Relaxed structures from a DFT study of the aqueous oxidation of the Si-Si bond of SiH(OH)-SiH2 in the ring SiH(OH)(SiH2)3 (a cluster model of amorphous silicon) by HO2⁻; 3 further explicit waters, multistep oxidation

They can include metastable forms and fragments. Learned potentials proposed many of the starting structures.

The reactants' complex (15 H, 6 O and 4 Si atoms, charge -1, singlet), relaxed in B3LYP-D4 in a continuum of water:
25
pbc="F F F"
O -0.618 0.056 -0.197
Si -0.013 0.889 1.042
Si 0.519 -0.142 3.117
Si 2.181 1.517 3.395
Si 2.212 1.731 1.04
O 0.132 -2.252 -2.372
O 0.937 -1.144 -1.907
O -1.523 -2.47 -0.004
O -2.306 0.881 -2.013
O -1.641 -0.943 -3.901
H -1.238 -0.462 -4.64
H -0.855 2.073 1.423
H -0.512 -0.302 4.181
H 1.195 -1.46 2.937
H 1.651 2.738 4.062
H 3.447 1.123 4.071
H 2.528 3.063 0.451
H 3.188 0.747 0.488
H 0.343 -0.689 -1.217
H -1.048 -2.73 -0.816
H -1.267 -1.512 0.057
H -0.503 -1.808 -3.004
H -3.2 0.739 -1.667
H -1.684 0.599 -1.27
H -1.926 -0.241 -3.256

The products' complex (15 H, 6 O and 4 Si atoms, charge -1, singlet), relaxed in B3LYP-D4 in a continuum of water:
25
pbc="F F F"
O 1.379 -2.247 -0.175
Si -0.178 -2.158 -0.728
Si -1.706 -2.235 1.065
Si -1.441 -0.358 2.46
Si -1.281 1.567 1.102
O -0.183 1.291 -0.058
O 1.114 2.843 -1.736
O 2.089 0.19 0.775
O 1.591 0.459 -3.17
O -0.432 -0.767 -1.582
H 1.729 -1.407 0.231
H -0.339 -3.29 -1.674
H -1.546 -3.504 1.834
H -3.094 -2.229 0.516
H -0.18 -0.541 3.238
H -2.557 -0.291 3.449
H -2.643 1.857 0.55
H -0.929 2.75 1.949
H 1.891 3.181 -1.265
H 1.265 0.675 0.467
H 2.812 0.557 0.244
H 0.92 -0.084 -2.705
H 1.51 1.335 -2.728
H -0.392 0.085 -1.011
H 0.6 2.32 -1.048

An intermediate (15 H, 6 O and 4 Si atoms, charge -1, singlet), relaxed in B3LYP-D4 in a continuum of water:
25
pbc="F F F"
O 0.521 0.743 -1.455
Si 1 -0.508 -0.392
Si -0.367 -2.147 0.676
Si 0.788 -3.904 -0.366
Si 1.102 -2.385 -2.142
O 0.769 0.563 1.043
O 1.613 1.766 1.081
O -2.374 3.392 0.601
O 0.12 3.302 -0.628
O -1.679 1.167 1.996
H 0.49 0.471 -2.382
H 2.474 -0.665 -0.178
H -1.707 -2.103 0.01
H -0.629 -2.146 2.147
H 2.042 -4.242 0.367
H 0.032 -5.172 -0.573
H -0.009 -2.661 -3.117
H 2.356 -2.656 -2.926
H 1.086 2.417 0.547
H -2.172 2.617 1.187
H -2.441 4.151 1.2
H -0.783 3.383 -0.239
H 0.128 2.429 -1.085
H -0.766 0.945 1.67
H -1.595 1.244 2.958
